Relaxed point defects in ZnIn2P4S12 (P2)

Each is one defect in a periodic cell, named by the atoms that it adds and removes. Nearby atoms may have rearranged, and its site needn't be the most stable one. Unless it was free, the lattice is the bulk crystal's, which may come from another functional.

In in place of one Zn atom (In7P12S36Zn2, charge -1), relaxed in r2SCAN+rVV10:
57
Lattice="8.0011 0 -6.5233 0 10.476 0 10.1073 0 6.5825" pbc="T T T"
In 7.998 3.426 -6.514
P 7.993 0.034 -5.401
S 6.059 0.011 -4.856
S 8.959 1.7 -4.852
S 9.045 8.88 -4.778
S 9.29 5.011 -4.599
S 2.355 7.007 -1.785
S 5.064 1.597 -1.677
S 10.992 1.568 -1.652
S 8.148 3.536 -1.651
S 8.017 0.037 -1.646
S 13.983 0.019 -1.64
S 13.961 3.508 -1.617
S 5.047 5.17 -1.578
S 10.996 5.276 -1.564
S 8.035 6.942 -1.585
S 14.019 6.931 -1.568
S 5.112 8.732 -1.584
S 11.122 8.69 -1.558
P 3.059 5.242 -1.088
P 9.028 5.228 -1.072
P 14.954 5.159 -1.109
P 6.095 10.463 -1.097
P 12.063 10.455 -1.078
In 6.112 3.289 0.005
In 0.029 6.835 -0.022
Zn 6.018 6.916 -0.017
In 3.016 8.889 0.021
In 9.052 8.867 0.03
In 15.094 8.875 0.024
In 11.984 3.286 0.051
Zn 12.074 6.922 0.061
P 9.071 5.228 1.134
P 15.037 5.229 1.126
P 6.047 10.46 1.13
P 3.131 5.163 1.156
P 12.021 10.457 1.151
S 13.054 5.181 1.63
S 7.101 5.281 1.62
S 4.072 6.933 1.613
S 10.064 6.94 1.648
S 6.983 8.694 1.617
S 13 8.724 1.639
S 4.127 0.025 1.691
S 10.101 0.031 1.707
S 7.113 1.577 1.704
S 13.054 1.593 1.721
S 4.13 3.511 1.656
S 9.95 3.535 1.714
S 16.051 3.615 1.723
S 15.811 6.98 1.781
S 8.812 5.035 4.687
S 9.07 8.879 4.834
S 12.049 0.029 4.913
S 9.148 1.702 4.91
S 12.128 3.642 4.903
P 10.116 0.038 5.46

In in place of one Zn atom (In7P12S36Zn2, charge -3), relaxed in r2SCAN+rVV10:
57
Lattice="8.0011 0 -6.5233 0 10.476 0 10.1073 0 6.5825" pbc="T T T"
P 8.023 10.414 -5.407
S 8.955 8.664 -4.874
S 6.072 10.436 -4.868
S 9.036 1.507 -4.784
S 9.497 5.179 -4.38
S 8.005 0.058 -1.673
S 5.05 1.598 -1.728
S 2.325 3.549 -1.747
S 8.199 3.58 -1.687
S 2.314 6.949 -1.728
S 14.002 0.064 -1.606
S 11.012 1.618 -1.605
S 13.91 3.552 -1.613
S 5.124 5.305 -1.577
S 8.09 6.994 -1.603
S 5.103 8.755 -1.613
S 11.106 8.761 -1.565
S 11.034 5.331 -1.487
S 13.893 6.997 -1.503
P 6.079 0.001 -1.121
P 12.079 0.02 -1.055
P 3.133 5.194 -1.082
P 14.895 5.225 -1.142
P 9.061 5.27 -1.079
In 6.099 3.331 -0.085
Zn 6.053 6.978 -0.058
In 0.018 6.405 -0.007
In 2.972 8.823 0.037
In 15.14 8.828 0.006
In 9.053 8.934 0.021
In 12.017 3.333 0.136
In 18.07 3.422 0.075
Zn 12.041 6.981 0.116
P 6.031 0.013 1.104
P 14.963 5.19 1.142
P 9.045 5.269 1.124
P 3.211 5.206 1.196
P 12.031 10.472 1.17
S 7.071 5.314 1.533
S 12.972 5.304 1.632
S 4.201 6.984 1.572
S 7.007 8.752 1.613
S 4.107 0.048 1.655
S 10.105 0.051 1.722
S 7.096 1.604 1.663
S 4.2 3.533 1.655
S 9.913 3.579 1.733
S 10.003 6.994 1.658
S 13.006 8.749 1.664
S 13.073 1.59 1.764
S 15.717 3.534 1.848
S 15.822 6.933 1.757
S 8.603 5.26 4.427
S 9.08 1.508 4.821
S 9.163 8.66 4.931
S 12.04 10.441 4.917
P 10.09 10.416 5.453

In in place of one Zn atom (In7P12S36Zn2, charge -2, atomic moments summing to 0.7 μB), relaxed in r2SCAN+rVV10:
57
Lattice="8.0011 0 -6.5233 0 10.476 0 10.1073 0 6.5825" pbc="T T T"
In 8 3.463 -6.516
P 8.002 10.442 -5.411
S 8.954 8.696 -4.881
S 6.063 10.438 -4.86
S 8.991 1.589 -4.83
S 9.489 5.214 -4.389
S 7.999 0.039 -1.687
S 5.054 1.601 -1.723
S 2.282 3.517 -1.684
S 8.18 3.572 -1.684
S 2.241 6.914 -1.669
S 13.995 0.061 -1.614
S 11.002 1.61 -1.604
S 13.899 3.543 -1.63
S 5.096 5.266 -1.598
S 8.082 6.982 -1.599
S 5.094 8.745 -1.622
S 11.102 8.755 -1.566
S 11.031 5.31 -1.483
S 13.887 6.995 -1.511
P 14.878 5.219 -1.159
P 12.073 0.013 -1.054
P 9.054 5.259 -1.074
P 6.076 10.469 -1.127
P 3.123 5.174 -1.05
In 6.107 3.317 -0.071
Zn 6.058 6.967 -0.071
In 2.993 8.838 0.039
In 15.111 8.841 0.006
In 9.054 8.932 0.024
In 12.004 3.321 0.122
Zn 12.043 6.976 0.127
P 6.033 0.009 1.102
P 14.981 5.178 1.103
P 9.053 5.258 1.128
P 3.223 5.211 1.211
P 12.031 10.471 1.175
S 7.074 5.3 1.536
S 4.213 6.988 1.567
S 7.008 8.751 1.614
S 10.107 0.045 1.733
S 4.11 0.053 1.661
S 7.101 1.604 1.659
S 4.207 3.536 1.672
S 15.814 3.518 1.745
S 9.931 3.573 1.74
S 13.008 5.267 1.65
S 15.866 6.914 1.72
S 10.018 6.984 1.654
S 13.011 8.747 1.674
S 13.066 1.598 1.76
S 8.613 5.242 4.442
S 9.118 1.594 4.886
S 9.155 8.698 4.935
S 12.043 10.442 4.912
P 10.105 10.446 5.463
In 10.105 6.429 6.579

In in place of one P atom (In7P11S36Zn3, charge +2), loosely relaxed in r2SCAN+rVV10:
57
Lattice="8.0011 0 -6.5233 0 10.476 0 10.1073 0 6.5825" pbc="T T T"
In 7.73 3.229 -6.255
Zn 7.828 6.842 -6.306
P 7.973 10.369 -5.273
S 8.826 5.118 -5.009
S 8.956 8.626 -4.779
S 6.037 10.402 -4.778
S 8.916 1.547 -4.66
In 11.135 4.916 -4.288
S 8.122 3.614 -1.888
S 5.125 1.558 -1.846
S 14.054 3.605 -1.714
S 10.991 5.277 -1.706
S 8.027 10.462 -1.66
S 14.032 0.124 -1.566
P 2.95 5.137 -1.589
S 7.995 7.014 -1.619
S 14.089 6.984 -1.563
S 11.014 1.608 -1.549
S 4.919 5.3 -1.506
S 11.182 8.733 -1.529
S 2.053 10.432 -1.455
S 5.149 8.696 -1.387
P 8.973 5.29 -1.226
P 6.112 0.011 -1.082
P 15.019 5.233 -1.051
P 12.114 0.017 -0.999
In 6.217 3.297 -0.214
In 9.08 8.917 0.046
In 15.099 8.901 0.03
In 12.145 3.261 0.067
Zn 12.173 7.15 0.125
In 2.936 8.586 0.062
Zn 6.112 7.189 0.316
P 9.091 5.246 0.997
P 6.233 0.291 1.141
S 3.932 2.684 1.077
P 14.984 5.214 1.16
P 12.039 10.472 1.234
S 7.431 1.822 1.494
S 7.088 5.295 1.493
S 10.012 3.606 1.628
S 12.976 5.309 1.567
S 9.999 6.983 1.571
S 15.941 6.918 1.742
S 4.177 7.095 1.692
S 13.064 8.759 1.73
S 4.243 0.748 1.813
S 13.058 1.617 1.82
S 15.717 3.478 1.804
S 6.959 9.012 1.849
S 10.129 10.453 1.815
S 12.197 3.442 4.835
S 12.062 6.841 4.881
S 9.21 1.558 4.991
S 9.007 5.194 5.053
S 9.255 8.643 5.082
P 10.206 10.396 5.609

In in place of one P atom (In7P11S36Zn3, charge +4), loosely relaxed in r2SCAN+rVV10:
57
Lattice="8.0011 0 -6.5233 0 10.476 0 10.1073 0 6.5825" pbc="T T T"
S 9.626 1.995 -5.273
S 8.79 5.428 -4.959
S 8.822 8.744 -4.87
In 7.893 0.378 -4.012
S 8.221 3.597 -1.815
S 13.965 0.013 -1.655
S 14.147 3.504 -1.689
S 14.019 6.917 -1.659
S 11.02 5.373 -1.628
S 2.027 0.09 -1.545
S 7.913 0.148 -1.469
S 4.923 1.64 -1.519
S 2.092 6.985 -1.5
S 8.032 6.993 -1.537
S 5.018 8.711 -1.504
S 10.986 1.564 -1.367
S 4.981 5.193 -1.423
S 11.084 8.757 -1.443
P 15.046 5.218 -1.159
P 9.052 5.277 -1.096
P 2.973 5.188 -1.011
P 5.907 10.456 -0.992
P 12.118 10.453 -0.914
In 6.373 3.227 -0.114
In 12.083 3.503 -0.119
In 15.05 8.766 -0.1
Zn 6.057 6.886 0.036
Zn 12.06 6.907 0.049
Zn 0.026 7.121 -0.021
In 9.115 8.759 0.184
In 2.95 8.75 0.279
P 9.11 5.155 1.115
P 15.128 5.245 1.052
P 2.746 5.164 1.203
P 6.017 10.433 1.232
S 15.59 0.464 1.345
P 12.301 10.254 1.326
S 16.077 7.016 1.542
S 10.057 3.48 1.631
S 7.104 5.156 1.592
S 13.164 5.171 1.626
S 16.12 3.624 1.654
S 10.088 6.86 1.706
S 13.082 8.451 1.715
S 7.039 8.691 1.669
S 7.02 1.606 1.78
S 4.022 6.593 1.831
S 13.727 1.263 1.906
S 4.132 10.311 1.896
S 10.431 0.173 1.962
S 3.168 3.211 1.961
S 12.145 3.633 4.766
S 8.999 5.322 4.806
S 9.219 8.7 4.817
P 10.217 10.459 4.776
S 9.026 1.536 4.949
In 10.084 3.537 6.388

In in place of one P atom (In7P11S36Zn3, charge -2), loosely relaxed in r2SCAN+rVV10:
57
Lattice="8.0011 0 -6.5233 0 10.476 0 10.1073 0 6.5825" pbc="T T T"
In 8.041 3.374 -6.462
P 8.003 10.464 -5.353
S 8.597 5.292 -4.863
S 6.061 0.027 -4.842
S 9.025 1.611 -4.789
S 8.959 8.73 -4.842
S 8.013 0.006 -1.73
S 5.072 1.592 -1.72
S 14.098 3.6 -1.668
S 1.985 0.011 -1.598
S 14.032 0.04 -1.628
S 11.048 1.584 -1.634
S 8.019 3.538 -1.613
S 10.93 5.251 -1.646
S 7.981 6.932 -1.553
S 5.126 8.713 -1.636
S 11.156 8.71 -1.565
S 4.943 5.195 -1.513
S 2.074 6.955 -1.535
S 14.033 6.971 -1.541
P 8.952 5.2 -1.092
P 6.089 10.445 -1.146
P 12.112 10.464 -1.066
P 15.03 5.247 -1.04
P 2.959 5.172 -0.856
In 12.086 3.319 0.006
Zn 0.178 6.929 0.007
In 9.045 8.895 -0.022
In 5.872 3.292 0.126
Zn 5.935 6.847 0.082
Zn 12.108 6.993 0.09
In 3.103 8.806 0.085
In 15.113 8.867 0.056
P 9.095 5.221 1.109
P 6.103 10.473 1.082
P 15.036 5.222 1.162
P 12.051 10.473 1.161
S 4.187 0.122 1.613
S 7.24 1.562 1.57
S 13.032 5.249 1.615
S 10.093 6.957 1.576
S 7.083 8.747 1.611
S 10.136 0.027 1.705
S 13.095 1.613 1.709
S 15.851 3.493 1.681
S 10.034 3.552 1.67
In 2.998 5.18 1.741
S 7.163 5.262 1.695
S 15.913 6.96 1.729
S 4.249 7.233 1.719
S 13.035 8.751 1.68
S 4.244 3.235 1.971
S 12.084 3.596 4.904
S 9.118 1.597 4.961
S 8.979 5.28 4.954
S 9.213 8.698 5.047
P 10.175 10.469 5.529

In in place of one P atom (In7P11S36Zn3, charge -4), loosely relaxed in r2SCAN+rVV10:
57
Lattice="8.0011 0 -6.5233 0 10.476 0 10.1073 0 6.5825" pbc="T T T"
In 8.037 3.428 -6.455
Zn 8.092 6.925 -6.388
P 7.98 0.012 -5.348
S 6.036 0.054 -4.849
S 9.002 1.637 -4.794
S 8.641 5.271 -4.766
S 8.956 8.761 -4.822
S 10.874 1.194 -1.986
S 14.366 3.646 -1.883
S 7.999 0.017 -1.747
S 5.081 1.641 -1.69
S 10.857 5.305 -1.698
S 1.979 0.046 -1.564
S 14.005 0.027 -1.636
S 2.011 3.613 -1.618
S 7.991 3.563 -1.568
S 14.118 6.973 -1.614
S 5.078 8.756 -1.647
S 4.911 5.229 -1.497
S 2.038 6.975 -1.46
S 7.92 6.952 -1.537
S 11.21 8.521 -1.504
P 6.079 10.469 -1.153
P 8.932 5.235 -1.051
P 15.139 5.26 -1.139
P 12.054 10.38 -1.122
P 2.954 5.207 -0.775
In 12.087 3.09 -0.06
Zn 12.109 6.842 0.044
Zn 5.907 6.908 0.045
In 9.086 8.89 -0.048
In 15.07 8.866 0.041
In 3.07 8.834 0.095
In 5.906 3.357 0.172
P 6.115 0.019 1.063
P 15.054 5.25 1.074
P 9.035 5.238 1.177
P 12.1 10.413 1.173
S 4.204 0.135 1.601
S 7.254 1.579 1.569
S 15.877 3.522 1.628
S 13.109 5.29 1.614
S 7.058 5.382 1.644
S 10.05 6.968 1.594
S 12.977 8.598 1.597
S 7.096 8.783 1.586
S 10.155 0.037 1.66
S 16.007 6.985 1.65
S 4.244 7.293 1.727
S 9.873 3.632 1.879
In 3.037 5.229 1.869
S 13.221 1.316 1.991
S 4.207 3.22 1.954
S 9.122 1.639 4.972
S 9.136 5.418 5.013
S 9.21 8.761 5.032
P 10.161 0.024 5.54

In in place of one P atom (In7P11S36Zn3, charge +1, atomic moments summing to 0.7 μB), loosely relaxed in r2SCAN+rVV10:
57
Lattice="8.0011 0 -6.5233 0 10.476 0 10.1073 0 6.5825" pbc="T T T"
In 7.811 3.306 -6.34
Zn 7.884 6.905 -6.308
P 7.987 10.427 -5.319
S 8.723 5.199 -4.918
S 9.001 1.585 -4.777
S 8.965 8.686 -4.811
S 6.057 10.47 -4.796
In 11.065 5.124 -4.326
S 8.009 3.567 -1.76
S 8.014 0.027 -1.691
S 5.07 1.579 -1.669
S 2.06 3.48 -1.676
S 14.05 3.608 -1.72
S 10.922 5.265 -1.698
S 14.052 0.091 -1.614
S 11.057 1.603 -1.63
S 7.957 6.98 -1.602
S 14.062 6.981 -1.562
S 11.187 8.722 -1.574
S 2.008 10.419 -1.564
P 2.956 5.177 -1.52
S 4.925 5.258 -1.539
S 1.991 6.889 -1.534
S 5.125 8.71 -1.486
P 8.918 5.237 -1.188
P 12.13 0.007 -1.056
P 15.01 5.236 -1.06
P 6.109 10.462 -1.073
In 12.129 3.265 0.039
In 9.096 8.92 -0.026
In 15.101 8.919 0.038
In 6.138 3.254 0.056
Zn 12.177 7.107 0.104
Zn 6.098 7.085 0.199
In 3.085 8.887 0.191
P 9.1 5.22 1.021
P 15.002 5.214 1.15
P 12.054 0.003 1.179
P 6.187 0.064 1.161
S 3.936 3.048 1.299
S 10.06 6.95 1.536
S 10.004 3.545 1.601
S 7.129 5.269 1.589
S 12.998 5.285 1.58
S 10.145 0.008 1.739
S 7.31 1.627 1.664
S 15.925 6.944 1.721
S 4.236 7.18 1.687
S 7.116 8.808 1.719
S 13.061 8.761 1.694
S 4.247 0.221 1.798
S 13.094 1.612 1.763
S 15.771 3.487 1.764
S 9.175 1.578 4.958
S 8.989 5.23 5.012
S 9.225 8.657 5.075
P 10.185 10.421 5.56

In in place of one P atom (In7P11S36Zn3, charge +3, atomic moments summing to 0.6 μB), loosely relaxed in r2SCAN+rVV10:
57
Lattice="8.0011 0 -6.5233 0 10.476 0 10.1073 0 6.5825" pbc="T T T"
Zn 7.986 7.125 -6.488
S 9.727 1.998 -5.372
S 8.818 5.399 -4.93
S 8.969 8.651 -4.861
S 5.692 0.114 -4.586
In 8.117 0.344 -4.136
S 8.222 3.591 -1.841
S 14.141 3.609 -1.729
S 14.012 0.039 -1.593
S 11.041 1.585 -1.603
S 11.072 5.291 -1.601
S 8.084 6.97 -1.596
S 14.092 7.039 -1.571
S 11.111 8.72 -1.567
S 7.956 0.145 -1.535
S 4.937 1.636 -1.523
S 2.091 6.985 -1.489
S 5.028 8.709 -1.533
S 4.971 5.174 -1.445
P 9.103 5.249 -1.121
P 15.043 5.292 -1.126
P 2.964 5.183 -1.027
P 12.089 10.448 -1.043
P 5.958 10.455 -1.04
In 6.399 3.206 -0.116
Zn 6.138 6.871 -0.061
In 12.142 3.336 -0.01
Zn 12.135 6.942 -0.002
In 9.142 8.768 0.102
In 15.066 8.965 0.15
In 3.064 8.646 0.306
P 9.128 5.148 1.09
P 15.113 5.253 1.079
P 2.773 5.14 1.193
P 6.048 10.396 1.193
P 12.043 10.425 1.185
S 7.111 5.16 1.546
S 10.019 3.453 1.624
S 16.045 3.556 1.61
S 13.146 5.257 1.622
S 16.077 6.984 1.648
S 7.013 8.625 1.601
S 10.114 0.074 1.728
S 13.143 1.564 1.746
S 10.097 6.852 1.667
S 12.949 8.675 1.709
S 7.037 1.569 1.77
S 4.065 6.531 1.848
S 3.247 3.205 1.923
S 4.16 10.314 1.853
S 12.12 3.643 4.742
S 9.016 5.376 4.864
S 9.145 8.738 4.931
S 12.069 0.071 4.956
P 10.155 10.456 5.043
S 8.95 1.513 5.258
In 10.09 3.587 6.436

In in place of one P atom (In7P11S36Zn3, charge -1, atomic moments summing to 0.6 μB), loosely relaxed in r2SCAN+rVV10:
57
Lattice="8.0011 0 -6.5233 0 10.476 0 10.1073 0 6.5825" pbc="T T T"
In 7.995 3.365 -6.479
P 8.001 10.461 -5.345
S 6.063 0.019 -4.823
S 8.989 1.628 -4.771
S 8.588 5.26 -4.843
S 8.963 8.731 -4.815
S 8.009 0.025 -1.709
S 5.055 1.6 -1.697
S 8.08 3.545 -1.673
S 14.074 3.609 -1.697
S 10.946 5.274 -1.66
S 14.029 0.05 -1.618
S 11.037 1.588 -1.614
S 7.976 6.95 -1.567
S 14.038 6.982 -1.56
S 5.107 8.734 -1.607
S 11.15 8.714 -1.564
S 1.984 10.47 -1.592
S 4.947 5.185 -1.519
S 2.066 6.915 -1.5
P 8.972 5.227 -1.112
P 15.025 5.258 -1.064
P 6.089 10.46 -1.127
P 12.109 10.464 -1.057
P 2.965 5.132 -0.854
In 6.028 3.31 0.01
In 12.085 3.31 0.028
Zn 0.147 6.918 0.035
Zn 5.931 6.88 0.036
In 9.045 8.894 -0.011
Zn 12.113 7.003 0.082
In 3.061 8.8 0.091
In 15.114 8.873 0.061
P 6.125 0.03 1.103
P 9.096 5.224 1.093
P 15.028 5.215 1.141
P 12.045 10.467 1.172
S 7.255 1.598 1.59
S 7.144 5.288 1.649
S 13.024 5.253 1.601
S 10.075 6.957 1.584
S 7.054 8.774 1.641
S 10.129 0.01 1.722
S 4.183 0.18 1.659
S 13.084 1.608 1.729
S 15.83 3.477 1.653
S 10.012 3.553 1.67
In 2.98 5.15 1.726
S 15.918 6.943 1.719
S 4.252 7.214 1.714
S 13.034 8.743 1.68
S 4.371 3.185 1.993
S 9.117 1.575 4.946
S 12.086 3.563 4.912
S 8.978 5.273 4.938
S 9.215 8.68 5.055
P 10.17 10.453 5.536

In in place of one P atom (In7P11S36Zn3, charge -3, atomic moments summing to 0.7 μB), loosely relaxed in r2SCAN+rVV10:
57
Lattice="8.0011 0 -6.5233 0 10.476 0 10.1073 0 6.5825" pbc="T T T"
In 8.045 3.395 -6.456
Zn 8.095 6.911 -6.435
P 7.99 10.471 -5.36
S 6.048 0.038 -4.857
S 9.014 1.613 -4.788
S 8.624 5.263 -4.803
S 8.954 8.742 -4.839
S 14.237 3.602 -1.757
S 8.008 0.008 -1.735
S 10.993 1.443 -1.728
S 5.084 1.62 -1.708
S 10.882 5.307 -1.683
S 5.1 8.739 -1.651
S 1.982 0.032 -1.595
S 14.013 0.007 -1.646
S 8.011 3.552 -1.588
S 14.072 6.957 -1.58
S 11.165 8.612 -1.552
S 4.928 5.222 -1.5
S 7.933 6.944 -1.538
S 2.035 6.958 -1.485
P 8.939 5.225 -1.068
P 15.082 5.24 -1.084
P 12.083 10.405 -1.091
P 6.085 10.458 -1.149
P 2.957 5.19 -0.814
In 12.094 3.248 -0.009
In 9.058 8.881 -0.031
In 15.096 8.858 0.036
Zn 5.924 6.885 0.075
Zn 12.1 6.905 0.05
In 3.08 8.816 0.077
In 5.898 3.329 0.152
P 6.101 0.007 1.075
P 9.068 5.225 1.146
P 15.055 5.242 1.125
P 12.076 10.421 1.152
S 4.185 0.129 1.603
S 7.245 1.564 1.574
S 13.093 5.309 1.646
S 10.078 6.957 1.589
S 13.014 8.665 1.642
S 7.083 8.764 1.602
S 10.151 0.013 1.685
S 15.867 3.513 1.668
S 7.111 5.323 1.679
S 15.996 6.981 1.667
S 4.24 7.269 1.72
S 13.148 1.492 1.763
S 9.953 3.588 1.778
In 3.02 5.206 1.798
S 4.232 3.229 1.968
S 12.107 3.602 4.935
S 9.118 1.622 4.966
S 9.059 5.351 4.985
S 9.21 8.736 5.017
P 10.167 0.008 5.523

In in place of one S atom (In7P12S35Zn3, charge +1), loosely relaxed in r2SCAN+rVV10:
57
Lattice="8.0011 0 -6.5233 0 10.476 0 10.1073 0 6.5825" pbc="T T T"
P 7.979 0.057 -5.4
S 8.885 5.435 -4.999
S 6.045 0.122 -4.868
S 8.923 8.796 -4.886
S 8.99 1.7 -4.827
S 8.281 3.566 -1.884
S 7.973 0.036 -1.689
S 14.01 0.049 -1.654
S 4.996 1.588 -1.658
S 2.038 6.912 -1.655
S 11.022 1.611 -1.586
S 2.052 3.529 -1.585
S 11.078 5.284 -1.592
S 8.048 6.94 -1.642
S 14.072 6.967 -1.6
S 5.082 8.698 -1.641
S 11.131 8.719 -1.608
S 14.172 3.52 -1.517
S 4.957 5.213 -1.486
P 9.081 5.26 -1.16
P 6.052 10.423 -1.146
P 12.099 10.448 -1.072
P 2.948 5.2 -0.972
P 15.058 5.273 -1.047
In 6.365 3.241 -0.297
Zn 12.116 6.992 0.011
In 2.954 8.825 -0.036
In 9.042 8.843 -0.026
In 12.087 3.346 0.14
In 18.045 3.395 0.077
Zn 5.905 6.928 0.055
In 15.106 8.927 0.072
P 9.075 5.189 1.056
P 6.025 10.413 1.079
P 2.929 5.224 1.22
P 15.085 5.277 1.161
P 12.018 10.458 1.157
S 7.053 5.149 1.492
S 7.102 1.568 1.607
S 10.009 6.91 1.611
S 3.936 7.014 1.598
S 6.975 8.672 1.597
S 12.998 8.722 1.639
S 9.955 3.513 1.668
S 15.966 3.594 1.748
S 13.09 5.313 1.655
S 16.04 7.002 1.666
S 4.11 10.474 1.68
S 10.091 10.472 1.684
S 13.061 1.587 1.754
In 4.443 2.807 2.625
S 12.059 0.033 4.907
S 9.106 1.643 4.88
S 9.007 5.285 4.921
S 9.161 8.755 4.981
P 10.138 0.038 5.476
Zn 10.113 7.028 6.507

In in place of one S atom (In7P12S35Zn3, charge +3), loosely relaxed in r2SCAN+rVV10:
57
Lattice="8.0011 0 -6.5233 0 10.476 0 10.1073 0 6.5825" pbc="T T T"
P 7.966 10.417 -5.397
S 8.913 8.656 -4.876
S 6.046 0.003 -4.833
S 8.96 1.581 -4.787
S 9.092 5.179 -4.791
S 8.342 3.598 -1.896
S 11.108 1.722 -1.756
S 14.045 0.063 -1.71
S 4.957 1.594 -1.672
S 14.099 6.97 -1.651
S 11.104 8.778 -1.671
S 7.955 0.115 -1.567
S 14.094 3.532 -1.628
S 11.09 5.347 -1.564
S 8.036 6.993 -1.618
S 2.12 3.411 -1.513
S 4.968 5.261 -1.522
S 5.091 8.705 -1.475
S 2.035 6.779 -1.443
P 12.135 10.467 -1.172
P 6.03 0.014 -1.053
P 9.087 5.312 -1.148
P 15.077 5.272 -1.13
P 3.022 5.06 -0.894
In 6.355 3.335 -0.471
Zn 12.108 7.049 0.005
In 2.929 8.787 0.047
In 9.04 8.87 0.021
In 15.127 8.903 0.023
In 18.059 3.268 0.082
Zn 6.005 6.981 0.101
In 12.056 3.419 0.182
P 12.017 0.048 1.073
P 9.082 5.229 1.067
P 15.107 5.208 1.093
P 5.913 0.037 1.175
P 3.079 5.112 1.348
S 7.06 5.225 1.475
S 10.1 0.071 1.642
S 13.134 5.338 1.636
S 16.116 6.908 1.605
S 10.012 6.954 1.627
S 12.991 8.767 1.555
S 3.972 0.138 1.711
S 13.095 1.621 1.674
S 6.698 1.894 1.748
S 9.922 3.524 1.66
S 15.969 3.513 1.682
S 4.061 6.87 1.759
S 6.957 8.869 1.76
In 4.404 2.88 2.756
S 9.13 1.568 4.878
S 9.047 5.21 4.899
S 12.073 10.405 4.908
S 9.173 8.684 4.952
P 10.15 10.425 5.471
Zn 10.054 6.94 6.546

In in place of one S atom (In7P12S35Zn3, charge -1), loosely relaxed in r2SCAN+rVV10:
57
Lattice="8.0011 0 -6.5233 0 10.476 0 10.1073 0 6.5825" pbc="T T T"
P 8.025 0.044 -5.408
S 8.975 5.36 -5.03
S 6.096 0.074 -4.862
S 8.992 8.789 -4.909
S 9.011 1.699 -4.824
S 5.056 1.462 -1.859
S 4.849 5.431 -1.818
S 8.021 10.409 -1.667
S 13.969 0.062 -1.639
S 8.071 3.516 -1.593
S 8.074 6.897 -1.569
S 14.042 6.966 -1.558
S 5.147 8.636 -1.621
S 10.935 1.556 -1.469
S 14.146 3.536 -1.535
S 11.003 5.202 -1.541
S 11.122 8.702 -1.546
P 2.955 5.289 -1.13
P 15.051 5.262 -1.05
P 6.079 10.412 -1.148
P 9 5.158 -1.037
P 12.067 10.437 -1.013
In 3.055 8.823 -0.067
In 5.748 3.339 -0.009
Zn 6.002 6.846 -0.04
Zn 0.03 7.005 -0.022
Zn 12.089 6.954 0.037
In 15.108 8.944 0.045
In 12.024 3.342 0.147
In 9.026 8.84 0.087
P 3.023 5.136 1.082
P 6.094 10.417 1.097
P 9.086 5.244 1.171
P 15.129 5.267 1.15
P 12.061 10.45 1.208
S 4.019 6.904 1.537
S 10.157 6.958 1.604
S 16.091 7.003 1.633
S 6.933 8.605 1.604
S 4.136 10.472 1.636
S 7.195 1.445 1.723
S 13.105 1.606 1.739
S 16.04 3.596 1.717
S 13.148 5.301 1.658
S 7.162 5.355 1.722
S 13.072 8.732 1.685
S 10.144 0.015 1.765
S 10.015 3.585 1.802
In 4.306 2.873 2.587
S 12.081 0.089 4.918
S 9.103 1.651 4.911
S 12.146 3.596 4.87
S 8.993 5.306 4.91
S 12.017 6.996 4.948
S 9.165 8.781 4.974
P 10.161 0.046 5.472
In 10.125 3.41 6.554

In in place of one S atom (In7P12S35Zn3, charge -3), loosely relaxed in r2SCAN+rVV10:
57
Lattice="8.0011 0 -6.5233 0 10.476 0 10.1073 0 6.5825" pbc="T T T"
P 7.948 10.392 -5.318
S 8.958 5.226 -5.097
S 6 0.104 -4.864
S 8.788 8.642 -4.778
S 8.98 1.533 -4.744
S 4.774 5.114 -1.968
S 5.199 8.883 -1.763
S 5.202 1.688 -1.703
S 14.1 3.575 -1.697
S 11.134 1.612 -1.635
S 8.263 6.985 -1.586
S 14.043 10.463 -1.591
S 8.136 0.049 -1.522
S 8.034 3.633 -1.516
S 10.991 5.214 -1.488
S 14.106 6.958 -1.488
S 11.102 8.764 -1.453
S 2.02 10.354 -1.5
P 2.863 5.168 -1.213
P 6.186 0.071 -1.054
P 15.081 5.197 -1.072
P 12.127 10.473 -1.014
Zn 6 6.864 -0.852
P 9.03 5.206 -0.826
Zn 0.135 6.945 -0.103
In 0.089 3.244 0.003
In 12.122 3.317 0.054
In 5.849 3.497 0.149
Zn 12.028 6.913 0.07
In 15.124 8.868 0.135
In 3.203 8.558 0.189
In 9.005 8.854 0.234
P 3.028 5.237 1.055
P 15.144 5.187 1.13
S 6.155 5.812 1.14
P 12.108 0.007 1.214
P 6.063 0.182 1.189
S 3.62 3.311 1.421
P 9.079 5.185 1.422
S 13.174 5.254 1.625
S 16.14 6.888 1.644
S 10.189 6.986 1.639
S 4.156 0.281 1.673
S 13.206 1.591 1.734
S 7.145 1.818 1.664
S 10.254 3.547 1.726
S 16.025 3.488 1.664
S 13.045 8.719 1.697
S 10.206 0.083 1.805
S 6.99 8.948 1.813
In 4.291 7.175 2.542
S 12.093 3.443 4.824
S 11.989 6.835 4.753
S 9.158 1.521 4.949
S 9.007 5.214 4.881
S 9.166 8.688 5.029
P 10.21 10.393 5.566
